Relaxed structures from a DFT study of gaseous ZrF3Cl; name: chlorotrifluorozirconium

They can include metastable forms and fragments. An ion may have rearranged or come apart. Learned potentials proposed many of the starting structures.

The cation of ZrF3Cl (1 Cl, 3 F and 1 Zr atoms, charge +1, doublet), relaxed in ωB97X-D3(BJ):
5
pbc="F F F"
Zr 0.232 0.036 0.107
F 1.512 -1.01 -0.736
F 0.713 1.823 0.233
F -0.424 -0.686 1.685
Cl -2.033 -0.163 -1.29

The anion of ZrF3Cl (1 Cl, 3 F and 1 Zr atoms, charge -1, doublet), relaxed in ωB97X-D3(BJ):
5
pbc="F F F"
Zr 0.076 0.04 0.049
F 1.39 -0.717 -1.216
F 1.228 1.512 0.686
F -0.778 -0.322 1.792
Cl -1.916 -0.514 -1.312
